Relaxed structures from a DFT study of a vacancy of Zn next to interstitial H in ZnO (P63mc)

They can include metastable forms and reference structures, such as a clean host or a free molecule. Learned potentials proposed many of the starting structures, and made any amorphous part.

A periodic cell (HO150Zn149, charge +1, net moment 2 μB), relaxed in DD-r2SCAN (23.1% exact exchange):
300
Lattice="16.1289 0 0 -8.0644 13.968 0 0 0 15.5288" pbc="T T T"
Zn 12.878 1.872 0
Zn 1.612 4.667 0.001
Zn 9.672 7.424 0
Zn -1.604 10.238 0.001
Zn 4.828 10.238 0.004
Zn 8.06 10.167 0.046
Zn 6.383 13.072 0.046
Zn -0.104 1.917 0.055
Zn 3.324 1.916 0.055
Zn -4.844 10.127 0.055
Zn -3.131 13.096 0.055
O -6.479 13.021 1.877
O -0.009 1.861 1.983
O 3.223 1.858 1.982
O 6.443 1.858 1.964
O 9.674 1.86 1.963
O 12.904 1.859 1.966
O -1.611 4.653 1.965
O 1.61 4.653 1.966
O 4.83 4.651 1.964
O 8.06 4.655 1.963
O 11.29 4.656 1.963
O -0.003 7.448 1.963
O 3.223 7.447 1.965
O -3.228 7.454 1.965
O 6.447 7.451 1.965
O 9.674 7.453 1.966
O -4.844 10.237 1.983
O -1.618 10.243 1.966
O 1.609 10.243 1.965
O 4.834 10.241 1.969
O 8.057 10.236 1.985
O -3.231 13.038 1.982
O -0.009 13.033 1.964
O 3.224 13.033 1.965
O 6.441 13.034 1.985
Zn 1.605 0.859 2.542
Zn -4.906 12.136 2.542
Zn 4.839 0.932 2.618
Zn 8.062 0.929 2.586
Zn 11.286 0.928 2.587
Zn 14.506 0.928 2.615
Zn 0.001 3.729 2.605
Zn 3.218 3.727 2.603
Zn 6.448 3.725 2.586
Zn 9.675 3.724 2.582
Zn 12.901 3.724 2.587
Zn -1.615 6.518 2.587
Zn 1.61 6.519 2.586
Zn 4.835 6.516 2.587
Zn 8.06 6.517 2.587
Zn 11.288 6.518 2.587
Zn -3.222 9.312 2.605
Zn -0.001 9.31 2.586
Zn 3.219 9.309 2.588
Zn 6.438 9.308 2.604
Zn 9.669 9.306 2.615
Zn -1.615 12.098 2.603
Zn 1.609 12.104 2.587
Zn 4.829 12.097 2.604
Zn 8.095 12.124 2.577
O 1.609 0.924 4.534
O -4.847 12.107 4.534
O 4.836 0.93 4.574
O 8.062 0.931 4.553
O 11.289 0.93 4.555
O 14.512 0.93 4.574
O -0.002 3.723 4.567
O 3.223 3.724 4.565
O 6.449 3.723 4.553
O 9.675 3.724 4.551
O 12.901 3.723 4.554
O -1.616 6.517 4.554
O 1.61 6.518 4.554
O 4.837 6.516 4.555
O 8.062 6.518 4.555
O 11.287 6.518 4.554
O -3.228 9.312 4.567
O -0.002 9.311 4.554
O 3.223 9.311 4.557
O 6.446 9.31 4.567
O 9.674 9.31 4.574
O -1.616 12.104 4.565
O 1.61 12.106 4.555
O 4.833 12.103 4.567
O 8.061 12.104 4.557
Zn 0.007 1.856 5.172
Zn 3.21 1.857 5.169
Zn 6.454 1.864 5.178
Zn 9.675 1.863 5.171
Zn 12.897 1.864 5.18
Zn -1.618 4.656 5.176
Zn 1.61 4.659 5.179
Zn 4.839 4.655 5.175
Zn 8.063 4.655 5.171
Zn 11.287 4.655 5.171
Zn -3.229 7.446 5.176
Zn -0.003 7.449 5.172
Zn 3.224 7.448 5.173
Zn 6.449 7.446 5.178
Zn 9.675 7.444 5.18
Zn -1.612 10.24 5.179
Zn 1.61 10.243 5.173
Zn 4.832 10.24 5.184
Zn 8.058 10.246 5.179
Zn -4.841 10.254 5.172
Zn -6.454 13.036 5.172
Zn -3.239 13.027 5.169
Zn -0.001 13.038 5.175
Zn 3.221 13.037 5.178
Zn 6.45 13.03 5.179
O 0 1.861 7.148
O 3.221 1.862 7.146
O 6.454 1.865 7.146
O 9.677 1.863 7.141
O 12.9 1.863 7.15
O -1.616 4.656 7.145
O 1.611 4.658 7.147
O 4.84 4.657 7.145
O 8.064 4.656 7.141
O 11.289 4.656 7.142
O -3.228 7.447 7.145
O -0.001 7.449 7.142
O 3.225 7.45 7.143
O 6.451 7.45 7.149
O 9.676 7.448 7.15
O -4.841 10.244 7.148
O -1.612 10.242 7.147
O 1.612 10.243 7.143
O -3.228 13.034 7.146
O 0.001 13.038 7.145
O 3.225 13.037 7.149
O 4.837 10.243 7.154
O 8.062 10.244 7.152
O -6.453 13.037 7.153
O 6.45 13.035 7.152
Zn 4.84 0.933 7.745
Zn 1.611 0.934 7.76
Zn 8.067 0.932 7.759
Zn 11.287 0.931 7.761
Zn 14.512 0.93 7.757
Zn -0.003 3.728 7.753
Zn 3.226 3.729 7.753
Zn 6.453 3.728 7.759
Zn 9.676 3.725 7.757
Zn 12.9 3.726 7.76
Zn -1.613 6.519 7.758
Zn 1.612 6.521 7.759
Zn 4.837 6.52 7.759
Zn 8.062 6.516 7.761
Zn 11.289 6.515 7.76
Zn -3.225 9.309 7.753
Zn 0.001 9.31 7.759
Zn 3.222 9.311 7.76
Zn 6.45 9.31 7.765
Zn 9.674 9.31 7.757
Zn -4.838 12.104 7.76
Zn -1.61 12.105 7.753
Zn 1.613 12.104 7.759
Zn 4.836 12.105 7.765
Zn 8.059 12.103 7.761
O 1.614 0.938 9.746
O 4.845 0.935 9.724
O 8.067 0.931 9.731
O 11.289 0.931 9.733
O 14.512 0.927 9.736
O -0.001 3.731 9.729
O 3.227 3.733 9.728
O 6.452 3.728 9.731
O 9.677 3.725 9.729
O 12.902 3.725 9.733
O -1.612 6.52 9.731
O 1.613 6.521 9.731
O 4.839 6.523 9.732
O 8.063 6.518 9.733
O 11.29 6.518 9.733
O -3.221 9.309 9.729
O 0.002 9.312 9.731
O 3.226 9.313 9.732
O 6.453 9.314 9.741
O 9.672 9.311 9.736
O -4.833 12.104 9.746
O -1.605 12.104 9.728
O 1.616 12.104 9.732
O 4.841 12.107 9.741
O 8.061 12.104 9.744
Zn -0.014 1.875 10.326
Zn 3.241 1.876 10.322
Zn 6.46 1.868 10.339
Zn 9.678 1.865 10.345
Zn 12.897 1.865 10.343
Zn -1.617 4.66 10.342
Zn 1.613 4.662 10.34
Zn 4.843 4.663 10.342
Zn 8.067 4.656 10.345
Zn 11.288 4.655 10.345
Zn -3.225 7.445 10.342
Zn 6.451 7.449 10.345
Zn 9.676 7.444 10.343
Zn 0.001 7.45 10.344
Zn 3.225 7.451 10.345
Zn -4.836 10.226 10.326
Zn -1.608 10.241 10.34
Zn 1.614 10.242 10.345
Zn 4.835 10.242 10.345
Zn -6.454 13.036 10.304
Zn -3.207 13.044 10.322
Zn 0.007 13.038 10.342
Zn 3.224 13.038 10.345
Zn 8.062 10.239 10.353
Zn 6.446 13.038 10.353
O -0.006 1.866 12.312
O 3.238 1.869 12.309
O 6.458 1.867 12.315
O 9.679 1.864 12.318
O 12.902 1.863 12.319
O -1.615 4.656 12.317
O 1.613 4.654 12.317
O 4.842 4.66 12.316
O 8.067 4.658 12.318
O 11.289 4.656 12.318
O -3.227 7.448 12.317
O 0 7.45 12.317
O 9.677 7.449 12.319
O 3.226 7.451 12.317
O 6.455 7.455 12.319
O -4.839 10.237 12.312
O -1.615 10.245 12.317
O 1.613 10.243 12.317
O 4.84 10.245 12.32
O 8.07 10.261 12.343
O -6.442 13.043 12.315
O -3.215 13.045 12.309
O 0.005 13.039 12.316
O 3.232 13.037 12.319
O 6.469 13.034 12.343
Zn 1.617 0.941 12.806
Zn -4.828 12.105 12.806
Zn 4.854 0.941 12.92
Zn 8.071 0.932 12.929
Zn 11.287 0.931 12.932
Zn 14.506 0.938 12.929
Zn -0.004 3.737 12.925
Zn 3.232 3.739 12.924
Zn 6.455 3.731 12.929
Zn 9.677 3.725 12.934
Zn 12.9 3.727 12.931
Zn -1.612 6.52 12.928
Zn 1.613 6.522 12.93
Zn 4.839 6.524 12.929
Zn 8.063 6.517 12.932
Zn 11.29 6.515 12.931
Zn -3.218 9.304 12.925
Zn 0.003 9.311 12.93
Zn 3.224 9.312 12.932
Zn 6.447 9.312 12.931
Zn 9.677 9.301 12.929
Zn -1.598 12.104 12.924
Zn 1.618 12.104 12.929
Zn 4.836 12.103 12.931
Zn 8.082 12.116 12.909
O 1.612 1.187 14.818
O -4.619 11.977 14.818
O 4.848 0.937 14.899
O 8.065 0.926 14.903
O 11.288 0.924 14.904
O 14.507 0.93 14.905
O 0 3.728 14.902
O 3.225 3.729 14.902
O 6.447 3.729 14.903
O 9.676 3.725 14.906
O 12.906 3.726 14.905
O -1.609 6.521 14.901
O 1.612 6.518 14.902
O 4.835 6.525 14.901
O 8.057 6.521 14.904
O 11.292 6.521 14.905
O -3.223 9.311 14.902
O -0.002 9.312 14.902
O 3.225 9.312 14.904
O 6.451 9.322 14.906
O 9.671 9.306 14.905
O -1.61 12.103 14.902
O 1.616 12.1 14.901
O 4.846 12.101 14.906
O 8.072 12.11 14.955
H 8.796 12.528 15.446
Zn 6.478 1.878 15.527
Zn 9.678 1.862 15.523
Zn -1.621 4.669 15.527
Zn 4.845 4.673 15.526
Zn 8.064 4.657 15.523
Zn 11.288 4.656 15.523
Zn -3.219 7.437 15.527
Zn 6.444 7.449 15.526
Zn 0.003 7.452 15.523
Zn 3.221 7.452 15.525
Zn 1.612 10.239 15.525
Zn 0.017 13.034 15.526
Zn 3.221 13.031 15.526

A periodic cell (HO150Zn149, net moment 1 μB), relaxed in DD-r2SCAN (23.1% exact exchange):
300
Lattice="16.1289 0 0 -8.0644 13.968 0 0 0 15.5288" pbc="T T T"
Zn -0.013 1.865 0.014
Zn 3.217 1.86 0.028
Zn 6.463 1.867 0.02
Zn 9.68 1.867 0
Zn 12.898 1.866 0.001
Zn 1.608 4.653 0
Zn 4.837 4.653 0
Zn -1.625 10.236 0.001
Zn -6.435 13.024 -0.001
Zn 0.003 13.042 0.012
Zn 3.224 13.037 -0.001
Zn 6.443 13.041 0.011
O -4.841 10.244 1.937
O -0.007 1.868 1.98
O 3.223 1.866 1.989
O 6.455 1.868 1.984
O 9.677 1.864 1.97
O 12.9 1.864 1.971
O -1.614 4.656 1.966
O 1.611 4.655 1.97
O 4.836 4.655 1.97
O 8.063 4.656 1.967
O 11.289 4.655 1.963
O -3.226 7.447 1.955
O 0.001 7.449 1.964
O 3.224 7.448 1.967
O 6.446 7.448 1.965
O 9.673 7.447 1.957
O -1.608 10.245 1.969
O 1.613 10.244 1.966
O 4.834 10.244 1.967
O 8.054 10.245 1.967
O -6.472 13.049 1.988
O -3.213 13.049 1.974
O 0.006 13.04 1.977
O 3.224 13.038 1.969
O 6.441 13.04 1.977
Zn -4.84 12.106 2.54
Zn 1.605 0.933 2.597
Zn 4.84 0.93 2.594
Zn 8.068 0.933 2.594
Zn 11.289 0.931 2.588
Zn 14.511 0.933 2.595
Zn -0.004 3.73 2.592
Zn 3.224 3.73 2.595
Zn 6.451 3.732 2.592
Zn 9.677 3.728 2.584
Zn 12.901 3.728 2.584
Zn -1.617 6.522 2.576
Zn 1.61 6.518 2.585
Zn 4.836 6.519 2.585
Zn 8.065 6.522 2.578
Zn 11.289 6.522 2.57
Zn -3.24 9.317 2.552
Zn -0.001 9.311 2.581
Zn 3.224 9.31 2.584
Zn 6.448 9.311 2.582
Zn 9.685 9.318 2.553
Zn -1.615 12.108 2.581
Zn 1.615 12.102 2.588
Zn 4.833 12.103 2.59
Zn 8.058 12.105 2.586
O -1.612 6.517 4.549
O 8.061 6.518 4.55
O 11.289 6.517 4.542
O -3.224 9.309 4.531
O 9.672 9.31 4.533
O -4.84 12.109 4.535
O 1.609 0.936 4.57
O 4.839 0.937 4.569
O 8.067 0.933 4.564
O 11.289 0.931 4.559
O 14.513 0.932 4.566
O -0.002 3.725 4.563
O 3.224 3.728 4.566
O 6.451 3.728 4.563
O 9.677 3.726 4.556
O 12.902 3.725 4.556
O 1.612 6.517 4.556
O 4.836 6.517 4.556
O 0.004 9.309 4.552
O 3.225 9.31 4.555
O 6.446 9.309 4.553
O -1.609 12.106 4.557
O 1.615 12.104 4.559
O 4.836 12.104 4.561
O 8.057 12.105 4.56
Zn -4.84 10.241 5.131
Zn -0.004 1.864 5.181
Zn 3.223 1.864 5.176
Zn 6.455 1.866 5.174
Zn 9.68 1.866 5.176
Zn 12.9 1.866 5.176
Zn -1.617 4.659 5.173
Zn 1.609 4.657 5.178
Zn 4.838 4.658 5.177
Zn 8.067 4.66 5.173
Zn 11.29 4.661 5.169
Zn -0.003 7.447 5.169
Zn 3.224 7.449 5.172
Zn 6.451 7.448 5.169
Zn -3.228 7.451 5.155
Zn 9.678 7.452 5.155
Zn -1.616 10.237 5.153
Zn 1.612 10.241 5.172
Zn 4.837 10.241 5.173
Zn 8.064 10.238 5.16
Zn -6.452 13.033 5.157
Zn -3.229 13.033 5.156
Zn 0.003 13.036 5.17
Zn 3.225 13.037 5.176
Zn 6.448 13.036 5.177
O 6.457 1.866 7.148
O 9.68 1.865 7.148
O 12.902 1.864 7.148
O -1.614 4.655 7.145
O 1.611 4.654 7.15
O 4.838 4.654 7.149
O 8.066 4.657 7.144
O 11.29 4.658 7.141
O -3.227 7.446 7.126
O -0.001 7.445 7.141
O 3.225 7.447 7.144
O 6.45 7.447 7.141
O 9.678 7.446 7.126
O -4.839 10.234 7.105
O -1.611 10.237 7.126
O 1.613 10.241 7.144
O 4.837 10.241 7.145
O 8.061 10.241 7.133
O -6.457 13.034 7.138
O -3.221 13.035 7.14
O 0.007 13.038 7.143
O 3.227 13.037 7.148
O -0.001 1.861 7.156
O 3.221 1.862 7.153
O 6.449 13.036 7.151
Zn 4.841 0.935 7.739
Zn -3.231 9.309 7.741
Zn 9.681 9.309 7.741
Zn -4.841 12.086 7.71
Zn -1.602 12.094 7.732
Zn 1.61 0.925 7.759
Zn 8.069 0.931 7.76
Zn 11.291 0.932 7.763
Zn 14.512 0.93 7.763
Zn -0.004 3.726 7.764
Zn 3.224 3.727 7.762
Zn 6.455 3.73 7.761
Zn 9.68 3.729 7.76
Zn 12.901 3.728 7.761
Zn -1.619 6.521 7.758
Zn 1.61 6.519 7.76
Zn 4.839 6.519 7.761
Zn 8.069 6.523 7.757
Zn 11.29 6.524 7.756
Zn -0.002 9.307 7.754
Zn 3.225 9.309 7.762
Zn 6.452 9.309 7.756
Zn 1.617 12.101 7.76
Zn 4.837 12.101 7.761
Zn 8.06 12.097 7.752
O 1.615 0.91 9.746
O 4.84 0.929 9.723
O 8.066 0.928 9.735
O 11.291 0.931 9.735
O 14.516 0.928 9.736
O -0.001 3.717 9.738
O 3.225 3.719 9.736
O 6.453 3.725 9.734
O 9.679 3.726 9.732
O 12.901 3.725 9.732
O -1.617 6.518 9.728
O 1.612 6.514 9.732
O 4.837 6.514 9.732
O 8.067 6.521 9.727
O 11.29 6.525 9.726
O -3.222 9.314 9.701
O 0.003 9.307 9.726
O 3.225 9.308 9.733
O 6.448 9.308 9.727
O 9.673 9.315 9.701
O -4.833 12.097 9.689
O -1.602 12.097 9.715
O 1.616 12.102 9.733
O 4.84 12.102 9.734
O 8.068 12.101 9.735
Zn -3.234 13.015 10.22
Zn -0.001 1.856 10.348
Zn 3.226 1.859 10.339
Zn 6.456 1.865 10.339
Zn 9.68 1.866 10.348
Zn 12.903 1.866 10.349
Zn -1.616 4.659 10.348
Zn 1.609 4.654 10.348
Zn 4.839 4.655 10.348
Zn 8.069 4.664 10.346
Zn 11.291 4.667 10.347
Zn -0.004 7.445 10.344
Zn 3.224 7.446 10.349
Zn 6.453 7.446 10.345
Zn -1.619 10.228 10.338
Zn 1.611 10.237 10.349
Zn 4.839 10.238 10.35
Zn 8.069 10.227 10.343
Zn -6.434 13.005 10.291
Zn 0.006 13.032 10.341
Zn 3.228 13.036 10.346
Zn 6.451 13.033 10.344
Zn -3.229 7.464 10.353
Zn 9.68 7.465 10.351
Zn -4.839 10.236 10.381
O -2.998 13.172 12.22
O 0.015 1.836 12.323
O 3.221 1.857 12.317
O 6.455 1.861 12.317
O 9.678 1.864 12.32
O 12.907 1.863 12.321
O -1.609 4.649 12.319
O 1.608 4.646 12.319
O 4.837 4.645 12.321
O 8.066 4.656 12.317
O 11.292 4.663 12.318
O 0.003 7.437 12.314
O 3.223 7.443 12.321
O 6.443 7.438 12.316
O 9.666 7.45 12.316
O -3.217 7.456 12.318
O -4.851 10.215 12.279
O -1.605 10.229 12.309
O 1.609 10.241 12.321
O 4.836 10.242 12.321
O 8.05 10.231 12.311
O -6.444 13.008 12.327
O 0.002 13.037 12.318
O 3.229 13.04 12.319
O 6.461 13.036 12.318
H -5.717 12.477 12.69
Zn 8.075 0.933 12.943
Zn 11.293 0.935 12.938
Zn 14.512 0.931 12.945
Zn -0.006 3.714 12.938
Zn 3.218 3.735 12.943
Zn 6.462 3.737 12.94
Zn 9.683 3.732 12.935
Zn 12.9 3.731 12.936
Zn -1.621 6.521 12.935
Zn 1.61 6.511 12.938
Zn 4.835 6.512 12.938
Zn 8.069 6.525 12.936
Zn 11.29 6.54 12.925
Zn 0 9.291 12.936
Zn 3.224 9.307 12.937
Zn 6.447 9.295 12.937
Zn 9.715 9.346 12.927
Zn -3.282 9.359 12.926
Zn 1.626 12.101 12.938
Zn 4.838 12.103 12.937
Zn 1.625 0.959 12.983
Zn 4.835 1.038 13
Zn -1.532 12.031 12.985
Zn 8.008 12.05 12.971
O 1.602 0.943 14.924
O 4.843 0.95 14.928
O 8.065 0.933 14.91
O 11.288 0.931 14.908
O 14.51 0.933 14.912
O -0.004 3.722 14.907
O 3.223 3.717 14.91
O 6.451 3.723 14.908
O 9.676 3.725 14.906
O 12.901 3.724 14.907
O -1.614 6.517 14.906
O 1.611 6.514 14.908
O 4.835 6.513 14.908
O 8.06 6.517 14.907
O 11.288 6.518 14.899
O -3.225 9.316 14.903
O -0.002 9.313 14.906
O 3.223 9.311 14.907
O 6.446 9.312 14.907
O 9.667 9.313 14.904
O -1.606 12.111 14.918
O 1.61 12.108 14.906
O 4.835 12.107 14.906
O 8.049 12.112 14.916
O -4.853 12.153 14.956
Zn -4.844 10.312 15.441
Zn -1.617 4.659 15.524
Zn 8.066 4.66 15.526
Zn 11.289 4.663 15.519
Zn -0.004 7.449 15.522
Zn 3.223 7.448 15.525
Zn 6.45 7.449 15.523
Zn -3.233 7.462 15.508
Zn 9.679 7.461 15.511
Zn 1.609 10.243 15.524
Zn 4.836 10.243 15.525
Zn 8.068 10.24 15.526
Zn -3.263 13.02 15.507

A periodic cell (HO150Zn149, charge -1), relaxed in DD-r2SCAN (23.1% exact exchange):
300
Lattice="16.1289 0 0 -8.0644 13.968 0 0 0 15.5288" pbc="T T T"
Zn -0.007 1.866 0.01
Zn 3.23 1.857 0
Zn 12.9 1.864 0.002
Zn 1.61 4.655 -0.001
Zn 4.837 4.655 -0.001
Zn 3.223 7.451 -0.001
Zn 6.451 7.451 -0.001
Zn 4.837 10.246 -0.001
Zn 8.071 10.242 0
Zn -6.451 13.036 0.005
Zn 6.444 13.041 0.01
O -0.009 1.871 1.979
O 3.219 1.871 1.972
O 6.458 1.872 1.964
O 9.681 1.864 1.965
O 12.902 1.863 1.974
O -1.614 4.654 1.97
O 1.609 4.658 1.972
O 4.836 4.66 1.971
O 8.065 4.655 1.971
O 11.29 4.652 1.965
O -3.224 7.438 1.956
O 0.002 7.447 1.966
O 6.447 7.449 1.971
O 9.672 7.439 1.964
O 3.224 7.45 1.972
O -4.844 10.22 1.952
O -1.607 10.24 1.953
O 1.616 10.243 1.966
O 4.835 10.245 1.972
O 8.053 10.244 1.972
O 0.011 13.04 1.956
O 3.227 13.038 1.97
O 6.439 13.04 1.979
O -6.487 13.057 1.998
O -3.209 13.052 1.952
Zn -3.231 9.313 2.548
Zn -4.838 12.105 2.487
Zn -1.617 12.109 2.548
Zn 1.609 0.939 2.593
Zn 4.841 0.928 2.56
Zn 8.063 0.93 2.572
Zn 11.288 0.931 2.587
Zn 14.514 0.932 2.596
Zn -0.002 3.73 2.593
Zn 3.224 3.728 2.587
Zn 6.451 3.726 2.583
Zn 9.678 3.724 2.584
Zn 12.902 3.726 2.587
Zn -1.615 6.52 2.578
Zn 1.611 6.52 2.587
Zn 4.836 6.519 2.588
Zn 8.063 6.518 2.583
Zn 11.291 6.52 2.572
Zn -0.003 9.314 2.573
Zn 3.223 9.313 2.587
Zn 6.448 9.311 2.587
Zn 9.68 9.311 2.56
Zn 1.61 12.106 2.578
Zn 4.833 12.104 2.593
Zn 8.055 12.104 2.593
O 4.839 0.941 4.539
O 8.068 0.933 4.546
O 11.29 6.514 4.546
O -3.221 9.305 4.528
O 0.005 9.309 4.546
O 9.668 9.306 4.539
O -4.842 12.107 4.499
O -1.605 12.104 4.528
O 1.609 0.94 4.566
O 11.29 0.931 4.56
O 14.514 0.932 4.568
O -0.002 3.726 4.565
O 3.224 3.731 4.558
O 6.452 3.729 4.555
O 9.678 3.724 4.557
O 12.903 3.725 4.56
O -1.611 6.516 4.551
O 1.612 6.518 4.559
O 4.836 6.519 4.56
O 8.061 6.516 4.555
O 3.225 9.312 4.559
O 6.445 9.31 4.558
O 1.616 12.105 4.551
O 4.836 12.106 4.565
O 8.055 12.104 4.566
Zn -4.837 10.249 5.117
Zn -1.616 10.245 5.145
Zn -6.441 13.031 5.144
Zn -3.23 13.032 5.117
Zn -0.001 1.864 5.183
Zn 3.23 1.863 5.166
Zn 6.452 1.86 5.161
Zn 9.674 1.862 5.174
Zn 12.9 1.864 5.18
Zn -1.615 4.659 5.178
Zn 1.612 4.657 5.179
Zn 4.84 4.656 5.175
Zn 8.065 4.655 5.174
Zn 11.289 4.659 5.174
Zn 6.452 7.448 5.175
Zn 9.679 7.45 5.161
Zn -3.227 7.453 5.158
Zn -0.003 7.452 5.171
Zn 3.224 7.45 5.177
Zn 1.609 10.244 5.171
Zn 4.837 10.243 5.179
Zn 8.066 10.239 5.166
Zn -0.004 13.036 5.158
Zn 3.221 13.037 5.178
Zn 6.45 13.037 5.183
O 3.225 1.864 7.137
O 6.456 1.863 7.13
O 9.677 1.862 7.145
O -1.613 4.656 7.15
O 1.613 4.657 7.15
O 4.839 4.656 7.145
O 8.065 4.656 7.144
O 11.29 4.656 7.145
O -3.226 7.445 7.127
O -0.001 7.449 7.142
O 3.225 7.45 7.148
O 6.452 7.448 7.145
O 9.679 7.445 7.13
O -4.837 10.238 7.089
O -1.611 10.242 7.114
O 1.612 10.244 7.142
O 4.838 10.243 7.15
O 8.062 10.243 7.137
O -6.45 13.036 7.125
O -3.22 13.037 7.089
O 0.003 13.039 7.127
O 3.225 13.036 7.15
O 0 1.862 7.156
O 12.902 1.863 7.152
O 6.451 13.036 7.156
Zn 4.842 0.919 7.739
Zn -3.229 9.317 7.738
Zn 9.69 9.315 7.739
Zn -4.821 12.095 7.713
Zn -1.619 12.106 7.738
Zn 1.62 0.925 7.754
Zn 8.06 0.927 7.762
Zn 11.287 0.931 7.767
Zn 14.515 0.931 7.769
Zn 0 3.727 7.769
Zn 3.228 3.721 7.763
Zn 6.453 3.719 7.762
Zn 9.677 3.725 7.765
Zn 12.901 3.728 7.767
Zn -1.619 6.525 7.764
Zn 1.609 6.521 7.765
Zn 4.84 6.518 7.764
Zn 8.07 6.52 7.762
Zn 11.292 6.524 7.762
Zn -0.009 9.317 7.757
Zn 3.222 9.313 7.765
Zn 6.455 9.311 7.763
Zn 1.605 12.107 7.764
Zn 4.837 12.104 7.769
Zn 8.073 12.102 7.754
O 1.618 0.918 9.735
O 4.837 0.933 9.695
O 8.062 0.927 9.73
O 11.291 0.931 9.737
O 14.518 0.93 9.741
O 0.001 3.72 9.741
O 3.225 3.725 9.732
O 6.453 3.722 9.73
O 9.679 3.723 9.734
O 12.903 3.724 9.737
O -1.616 6.519 9.732
O 1.611 6.518 9.735
O 4.838 6.518 9.734
O 8.067 6.519 9.73
O 11.293 6.522 9.73
O -3.218 9.312 9.694
O 0.001 9.311 9.725
O 3.225 9.313 9.735
O 6.451 9.312 9.732
O 9.675 9.312 9.695
O -4.823 12.096 9.668
O -1.609 12.099 9.694
O 1.611 12.107 9.732
O 4.843 12.107 9.741
O 8.078 12.107 9.735
Zn 3.244 1.854 10.343
Zn 4.843 4.652 10.349
Zn 6.456 7.448 10.349
Zn -1.625 10.25 10.344
Zn 8.081 10.231 10.343
Zn -6.405 13.01 10.282
Zn 6.438 1.848 10.354
Zn 0.009 1.856 10.35
Zn 9.669 1.859 10.353
Zn 12.902 1.863 10.355
Zn -1.614 4.661 10.353
Zn 1.615 4.655 10.354
Zn 8.064 4.656 10.351
Zn 11.289 4.665 10.353
Zn 3.225 7.45 10.352
Zn -3.229 7.473 10.359
Zn -0.006 7.455 10.351
Zn 9.683 7.468 10.354
Zn 1.605 10.245 10.351
Zn 4.84 10.241 10.354
Zn -4.83 10.257 10.379
Zn -3.234 13.022 10.379
Zn -0.022 13.027 10.359
Zn 3.221 13.035 10.353
Zn 6.462 13.032 10.35
O 0.021 1.838 12.324
O 3.23 1.88 12.312
O 6.463 1.89 12.317
O 9.679 1.86 12.323
O 12.912 1.857 12.326
O -1.605 4.646 12.324
O 1.613 4.654 12.324
O 4.839 4.664 12.32
O 8.065 4.655 12.319
O 11.293 4.655 12.323
O -3.211 7.444 12.322
O 0.006 7.447 12.32
O 6.445 7.445 12.32
O 9.659 7.426 12.317
O 3.224 7.45 12.323
O -4.866 10.137 12.265
O -1.604 10.238 12.309
O 1.618 10.239 12.32
O 4.84 10.244 12.324
O 8.052 10.23 12.312
O -6.42 13.018 12.317
O 0.012 13.027 12.322
O 3.238 13.034 12.324
O 6.483 13.031 12.324
O -3.148 13.113 12.265
H -5.622 12.558 12.628
Zn 4.843 0.904 12.932
Zn 8.049 0.918 12.924
Zn 11.289 0.93 12.938
Zn 14.523 0.927 12.945
Zn 0.004 3.714 12.937
Zn 3.234 3.73 12.941
Zn 6.453 3.729 12.941
Zn 9.677 3.725 12.934
Zn 12.903 3.727 12.938
Zn -1.614 6.522 12.935
Zn 1.611 6.518 12.94
Zn 4.835 6.52 12.942
Zn 8.061 6.515 12.941
Zn 11.293 6.538 12.924
Zn -0.011 9.318 12.934
Zn 3.225 9.313 12.94
Zn 6.45 9.302 12.941
Zn 9.703 9.321 12.932
Zn -3.269 9.368 12.918
Zn -1.683 12.114 12.918
Zn 1.609 12.104 12.935
Zn 4.85 12.107 12.937
Zn 1.652 0.966 12.967
Zn 8.053 12.053 12.967
O 1.6 0.946 14.915
O 8.069 0.935 14.902
O 11.293 0.931 14.91
O 14.512 0.933 14.914
O 4.842 0.957 14.911
O -0.002 3.724 14.908
O 3.222 3.728 14.913
O 6.451 3.734 14.914
O 9.678 3.724 14.908
O 12.904 3.722 14.91
O -1.609 6.512 14.909
O 1.613 6.518 14.912
O 4.835 6.52 14.913
O 8.056 6.514 14.914
O 11.288 6.512 14.902
O -3.223 9.304 14.901
O 0.003 9.31 14.907
O 3.226 9.312 14.912
O 6.446 9.313 14.913
O 9.656 9.296 14.911
O -1.605 12.107 14.901
O 1.62 12.105 14.909
O 4.838 12.108 14.908
O 8.045 12.11 14.915
O -4.875 12.126 15.065
Zn -4.845 10.28 15.45
Zn -3.262 13.024 15.45
Zn 6.453 1.862 15.517
Zn 9.675 1.861 15.52
Zn -1.614 4.657 15.526
Zn 8.066 4.655 15.527
Zn 11.29 4.658 15.52
Zn 9.678 7.448 15.517
Zn -3.229 7.457 15.506
Zn -0.004 7.453 15.521
Zn 1.608 10.245 15.521
Zn -1.625 10.25 15.502
Zn -0.008 13.036 15.506
Zn 3.224 13.037 15.526
